Relaxed crystal structures

LaCO (C2/m), relaxed in r2SCAN:
{"group": "C2/m", "cell": {"a": 7.087, "b": 4.003, "c": 7.351, "beta": 95.47}, "sites": [["La", "4i", 0.184, 0, 0.2077], ["C", "4i", 0.4594, 0, 0.5718], ["O", "4i", 0.1524, 0, 0.8794]]}

LaOI (P4/nmm), relaxed in r2SCAN:
{"group": "P4/nmm", "origin": 2, "cell": {"a": 4.165, "c": 9.549}, "sites": [["La", "2c", 0.25, 0.25, 0.1242], ["I", "2c", 0.25, 0.25, 0.6772], ["O", "2a", 0.75, 0.25, 0]]}

RbCuO (Cmcm), relaxed in r2SCAN:
{"group": "Cmcm", "cell": {"a": 5.572, "b": 10.266, "c": 4.93}, "sites": [["Rb", "4c", 0, 0.6939, 0.25], ["Cu", "4a", 0, 0, 0], ["O", "4c", 0, 0.1301, 0.25]]}

KCuO (Cmcm), relaxed in r2SCAN:
{"group": "Cmcm", "cell": {"a": 5.219, "b": 10.011, "c": 4.878}, "sites": [["K", "4c", 0, 0.6993, 0.25], ["Cu", "4a", 0, 0, 0], ["O", "4c", 0, 0.1347, 0.25]]}

TaON (I41md), relaxed in r2SCAN:
{"group": "I4_1md", "cell": {"a": 3.908, "c": 10.278}, "sites": [["Ta", "4a", 0, 0, 0], ["N", "4a", 0, 0, 0.1888], ["O", "4a", 0, 0, 0.7721]]}

ScOI (Pmmn), relaxed in r2SCAN:
{"group": "Pmmn", "origin": 2, "cell": {"a": 3.981, "b": 3.712, "c": 9.683}, "sites": [["Sc", "2b", 0.25, 0.75, 0.0905], ["O", "2a", 0.25, 0.25, 0.9756], ["I", "2a", 0.25, 0.25, 0.3185]]}

CsRbO (R3m), relaxed in r2SCAN:
{"group": "R3m", "cell": {"a": 4.229, "c": 18.317}, "sites": [["O", "3a", 0, 0, 0], ["Cs", "3a", 0, 0, 0.2533], ["Rb", "3a", 0, 0, 0.7371]]}
